Crystal record: La3B4 (Immm)

The starting structure is a guess, made by putting other elements into a known structure and scaling its cell.

Method
Our DFT code relaxed the cell in r2SCAN, with our DFT code's soft PAW datasets, plane waves to 500 eV, Gaussian smearing of 0.1 eV. That geometry also served for the hybrid HSE06 (our DFT code). A copy was also relaxed with PBEsol (our DFT code) and the machine-learned potential PET-OMAD-S.

Computing times, on virtual CPUs of a shared AMD EPYC server
Method | k-points | One run
r2SCAN (our DFT code) | 12×12×12 | 2 min on 2 CPUs
r2SCAN (VASP) | 12×12×12 | not given
PBEsol (our DFT code) | 12×12×12 | 1.8 min on 1 CPU
HSE06 (our DFT code) | 11×11×11 | 65 s on 16 CPUs
HISS (our DFT code) | 11×11×11 | 84 s on 16 CPUs
PET-OMAD-S | n/a | under 1 s on 1 CPU
One run is the wall time to compute the 7-atom cell from scratch, at fixed geometry with those k-points, plus any analysis of its bands, orbitals and charges, which differs between methods.

HSE06 tends to make a metal's bands too wide and its moments too large, so a GGA is often nearer to measurement. The density of states is a broadened average over interpolated bands, and can be 20% or more from the value at the Fermi level itself.

Structure
The crystal is orthorhombic (Immm). Its primitive cell in JSON:
{"lattice_angstrom": [[3.1844, 0.0, 0.0], [0.0, 3.8845, 0.0], [1.5922, 1.9422, 11.1993]], "species": ["B", "B", "B", "B", "La", "La", "La"], "fractional": [[0.577, 0.577, 0.8459], [0.423, 0.423, 0.1541], [0.0953, 0.5953, 0.8094], [0.9047, 0.4047, 0.1906], [0.0, 0.0, 0.0], [0.3354, 0.8354, 0.3292], [0.6646, 0.1646, 0.6708]]}

Stability
At 0 K, PBEsol finds no imaginary vibration at the zone centre, though PET-OMAD-S finds almost no stiffness against one strain.

Properties
Formation energy (eV/atom): r2SCAN gives −0.382, PBEsol gives −0.307, PET-OMAD-S gives −0.202
Volume per atom (Å³): r2SCAN gives 19.79, PBEsol gives 18.77, PET-OMAD-S gives 19.25
Bulk modulus (GPa): PBEsol gives 59
Density of states at E_F (states/eV per atom): r2SCAN gives 0.66, HSE06 gives 0.52, PBEsol gives 0.68
Shear modulus (GPa): PBEsol gives 24
Debye temperature from elasticity (K): PBEsol gives 256

It has no band gap in r2SCAN, and the states at the Fermi level are mainly La d. It has none in HSE06 or HISS either.